Relaxed crystal structures

SrAu3 (Pnma), relaxed in r2SCAN+rVV10:
{"group": "Pnma", "cell": {"a": 8.07, "b": 7.718, "c": 5.778}, "sites": [["Sr", "4c", 0.0339, 0.25, 0.1232], ["Au", "4c", 0.3793, 0.25, 0.8651], ["Au", "8d", 0.1764, 0.0568, 0.5872]]}

Sr3Pd4Sb4 (Immm), relaxed in r2SCAN+rVV10:
{"group": "Immm", "cell": {"a": 4.555, "b": 4.63, "c": 26.251}, "sites": [["Sr", "2a", 0, 0, 0], ["Sr", "4j", 0.5, 0, 0.3487], ["Pd", "4i", 0, 0, 0.2501], ["Pd", "4j", 0.5, 0, 0.0985], ["Sb", "4i", 0, 0, 0.4453], ["Sb", "4j", 0.5, 0, 0.1976]]}

PdSb (P63/mmc), relaxed in r2SCAN+rVV10:
{"group": "P6_3/mmc", "cell": {"a": 4.093, "c": 5.613}, "sites": [["Pd", "2a", 0, 0, 0], ["Sb", "2c", "1/3", "2/3", 0.25]]}

SrPd2Zn2 (I4/mmm), relaxed in r2SCAN+rVV10:
{"group": "I4/mmm", "cell": {"a": 4.264, "c": 21.314}, "sites": [["Sr", "4e", 0, 0, 0.13], ["Pd", "4d", 0, 0.5, 0.25], ["Pd", "4e", 0, 0, 0.4338], ["Zn", "4c", 0, 0.5, 0], ["Zn", "4e", 0, 0, 0.3144]]}

SrPd2Zn2 (I4/mmm), relaxed in r2SCAN+rVV10:
{"group": "I4/mmm", "cell": {"a": 4.25, "c": 10.84}, "sites": [["Sr", "2a", 0, 0, 0], ["Zn", "4d", 0, 0.5, 0.25], ["Pd", "4e", 0, 0, 0.3765]]}

Sr2Cd6Sn3 (P-62m), relaxed in r2SCAN+rVV10:
{"group": "P-62m", "cell": {"a": 8.549, "c": 4.67}, "sites": [["Sr", "2c", "1/3", "2/3", 0], ["Cd", "3f", 0.1911, 0, 0], ["Cd", "3g", 0.7148, 0, 0.5], ["Sn", "3g", 0.3798, 0, 0.5]]}

Cd (P63/mmc), relaxed in r2SCAN+rVV10:
{"group": "P6_3/mmc", "cell": {"a": 2.948, "c": 5.687}, "sites": [["Cd", "2c", "1/3", "2/3", 0.25]]}

PdZn (P4/mmm), relaxed in r2SCAN+rVV10:
{"group": "P4/mmm", "cell": {"a": 2.873, "c": 3.328}, "sites": [["Pd", "1a", 0, 0, 0], ["Zn", "1d", 0.5, 0.5, 0.5]]}

Sr2Cd6Sn3 (P-62m), relaxed in PBEsol:
{"group": "P-62m", "cell": {"a": 8.503, "c": 4.643}, "sites": [["Sr", "2c", "1/3", "2/3", 0], ["Cd", "3f", 0.192, 0, 0], ["Cd", "3g", 0.7175, 0, 0.5], ["Sn", "3g", 0.3825, 0, 0.5]]}

SrMgIn3 (I-4m2), relaxed in r2SCAN+rVV10:
{"group": "I-4m2", "cell": {"a": 4.67, "c": 12.621}, "sites": [["Sr", "2a", 0, 0, 0], ["Mg", "2c", 0, 0.5, 0.25], ["In", "2d", 0, 0.5, 0.75], ["In", "4e", 0, 0, 0.3892]]}

MgIn3 (Pm-3m), relaxed in r2SCAN+rVV10:
{"group": "Pm-3m", "cell": {"a": 4.571}, "sites": [["Mg", "1a", 0, 0, 0], ["In", "3c", 0, 0.5, 0.5]]}

Sr2Pd3In (R-3m), relaxed in r2SCAN+rVV10:
{"group": "R-3m", "cell": {"a": 5.85, "c": 13.081}, "sites": [["Sr", "6c", 0, 0, 0.3732], ["Pd", "9d", 0.5, 0, 0.5], ["In", "3a", 0, 0, 0]]}
